Relaxed structures from a DFT study of SiH2(NHtBu)2 adsorbed on TiN(111), with a full layer of NH in the places of the next N

They can include metastable forms and reference structures, such as a clean host or a free molecule. Learned potentials proposed many of the starting structures, and made any amorphous part.

A slab (C8H41N78O19SiTi76), relaxed in vdW-DF2 with the first 76 atoms held:
223
Lattice="13.3432 0 0 -6.6716 11.5556 0 0 0 34.8432" pbc="T T F"
O 1.756 0.203 5.124
O 7.023 0.811 5.124
O 12.289 1.419 5.124
O 4.214 2.027 5.124
O 9.48 2.636 5.124
O 1.405 3.243 5.124
O 6.671 3.852 5.124
O -1.405 4.46 5.124
O 3.862 5.069 5.124
O 9.13 5.676 5.124
O 1.054 6.285 5.124
O 6.321 6.893 5.124
O -1.756 7.5 5.124
O 3.511 8.109 5.124
O -4.564 8.717 5.124
O 0.702 9.326 5.124
O 5.97 9.933 5.124
O -2.107 10.542 5.124
O 3.16 11.15 5.124
Ti 3.511 0.406 6.098
Ti 8.778 1.014 6.098
Ti 0.702 1.622 6.098
Ti 5.97 2.23 6.098
Ti 11.236 2.838 6.098
Ti 3.16 3.446 6.098
Ti 8.427 4.055 6.098
Ti 0.351 4.663 6.098
Ti 5.618 5.271 6.098
Ti -2.457 5.879 6.098
Ti 2.809 6.487 6.098
Ti 8.076 7.096 6.098
Ti 0 7.703 6.098
Ti 5.267 8.312 6.098
Ti -2.809 8.92 6.098
Ti 2.458 9.529 6.098
Ti -5.618 10.136 6.098
Ti -0.352 10.745 6.098
Ti 4.916 11.353 6.098
N 0 0 7.348
N 5.268 0.609 7.348
N 10.534 1.216 7.348
N 2.458 1.824 7.348
N 7.725 2.433 7.348
N -0.352 3.041 7.348
N 4.916 3.649 7.348
N 10.183 4.257 7.348
N 2.107 4.866 7.348
N 7.373 5.473 7.348
N -0.702 6.082 7.348
N 4.564 6.69 7.348
N -3.511 7.299 7.348
N 1.756 7.906 7.348
N 7.023 8.515 7.348
N -1.054 9.123 7.348
N 4.214 9.73 7.348
N -3.862 10.339 7.348
N 1.405 10.947 7.348
Ti 1.756 0.203 8.597
Ti 7.023 0.811 8.597
Ti 12.289 1.419 8.597
Ti 4.214 2.027 8.597
Ti 9.48 2.636 8.597
Ti 1.405 3.243 8.597
Ti 6.671 3.852 8.597
Ti -1.405 4.46 8.597
Ti 3.862 5.069 8.597
Ti 9.13 5.676 8.597
Ti 1.054 6.285 8.597
Ti 6.321 6.893 8.597
Ti -1.756 7.5 8.597
Ti 3.511 8.109 8.597
Ti -4.564 8.717 8.597
Ti 0.702 9.326 8.597
Ti 5.97 9.933 8.597
Ti -2.107 10.542 8.597
Ti 3.16 11.15 8.597
N 3.511 0.406 9.846
N 8.779 1.014 9.848
N 0.702 1.622 9.847
N 5.969 2.23 9.846
N 11.236 2.838 9.848
N 3.16 3.446 9.847
N 8.428 4.055 9.847
N 0.352 4.663 9.847
N 5.619 5.271 9.846
N -2.458 5.879 9.847
N 2.81 6.488 9.847
N 8.076 7.095 9.846
N 0.001 7.705 9.847
N 5.267 8.312 9.847
N -2.809 8.92 9.846
N 2.459 9.528 9.848
N -5.618 10.137 9.846
N -0.351 10.744 9.847
N 4.916 11.353 9.848
Ti 0.003 0 11.099
Ti 5.268 0.608 11.098
Ti 10.536 1.218 11.106
Ti 2.461 1.825 11.1
Ti 7.725 2.434 11.1
Ti -0.35 3.041 11.103
Ti 4.916 3.651 11.1
Ti 10.183 4.257 11.103
Ti 2.109 4.865 11.098
Ti 7.374 5.476 11.1
Ti -0.702 6.081 11.098
Ti 4.566 6.69 11.101
Ti -3.511 7.3 11.099
Ti 1.758 7.906 11.104
Ti 7.025 8.515 11.098
Ti -1.054 9.121 11.1
Ti 4.214 9.73 11.102
Ti -3.861 10.341 11.1
Ti 1.406 10.945 11.103
N 1.757 0.203 12.345
N 7.022 0.811 12.342
N 12.291 1.421 12.348
N 4.213 2.026 12.345
N 9.481 2.637 12.349
N 1.407 3.244 12.344
N 6.672 3.853 12.344
N -1.404 4.46 12.346
N 3.862 5.068 12.345
N 9.129 5.677 12.344
N 1.054 6.284 12.343
N 6.322 6.892 12.345
N -1.756 7.501 12.344
N 3.511 8.11 12.348
N -4.565 8.716 12.345
N 0.704 9.326 12.347
N 5.971 9.934 12.342
N -2.107 10.543 12.345
N 3.16 11.148 12.349
Ti 3.51 0.406 13.617
Ti 8.778 1.016 13.612
Ti 0.701 1.62 13.613
Ti 5.966 2.227 13.607
Ti 11.238 2.843 13.626
Ti 3.158 3.447 13.616
Ti 8.427 4.05 13.617
Ti 0.353 4.671 13.609
Ti 5.621 5.266 13.614
Ti -2.453 5.885 13.606
Ti 2.815 6.487 13.611
Ti 8.078 7.093 13.616
Ti 0 7.71 13.61
Ti 5.27 8.306 13.607
Ti -2.812 8.92 13.612
Ti 2.461 9.531 13.631
Ti -5.618 10.133 13.611
Ti -0.354 10.745 13.612
Ti 4.919 11.356 13.611
N 5.269 0.608 14.694
N 10.535 1.215 14.69
N 2.456 1.825 14.696
N 7.723 2.432 14.689
N -0.347 3.045 14.69
N 4.917 3.647 14.693
N 10.183 4.26 14.697
N 2.106 4.867 14.696
N 7.375 5.472 14.697
N -0.7 6.085 14.694
N 4.566 6.689 14.693
N -3.51 7.297 14.694
N 1.755 7.904 14.692
N 7.022 8.514 14.694
N -1.055 9.123 14.692
N 4.219 9.733 14.697
N -3.863 10.338 14.694
N 1.402 10.95 14.694
N -6.67 11.552 14.692
H 5.279 0.612 15.714
H 10.538 1.207 15.708
H 2.459 1.821 15.716
H 7.67 2.411 15.707
H -0.298 3.066 15.707
H 4.923 3.64 15.713
H 10.172 4.339 15.713
H 2.11 4.868 15.715
H 7.373 5.47 15.717
H -0.699 6.094 15.714
H 4.577 6.68 15.713
H -3.506 7.299 15.714
H 1.733 7.856 15.708
H 7.026 8.512 15.714
H -1.072 9.123 15.712
H 4.302 9.709 15.712
H -3.861 10.336 15.713
H 1.363 10.969 15.712
H -6.653 11.534 15.711
H 12.386 1.524 17.083
H 9.777 2.676 17.249
H 3.203 8.432 17.222
H 0.716 9.188 17.249
H -1.613 4.022 17.345
H 3.074 10.763 17.296
H 7.58 1.336 17.579
N 9.906 2.161 18.113
C 12.31 1.421 18.168
N 2.657 10.898 18.214
C 3.202 8.502 18.314
C 0.773 9.231 18.34
H 12.034 0.388 18.393
C -1.681 3.859 18.426
Si 8.713 0.956 18.469
H -0.047 1.62 18.601
H 4.218 8.734 18.644
C 11.245 2.401 18.736
H 2.924 7.522 18.712
H 0.46 8.26 18.739
H 0.059 9.984 18.687
H -2.412 4.562 18.834
C 2.214 9.591 18.799
H -0.703 4.082 18.86
H 8.242 0.999 19.869
C 11.141 2.21 20.267
C 2.267 9.663 20.344
H 10.855 1.185 20.521
H -1.237 2.41 20.737
H 10.398 2.889 20.693
H 3.271 9.937 20.677
H 1.563 10.397 20.738
H 2.013 8.69 20.773
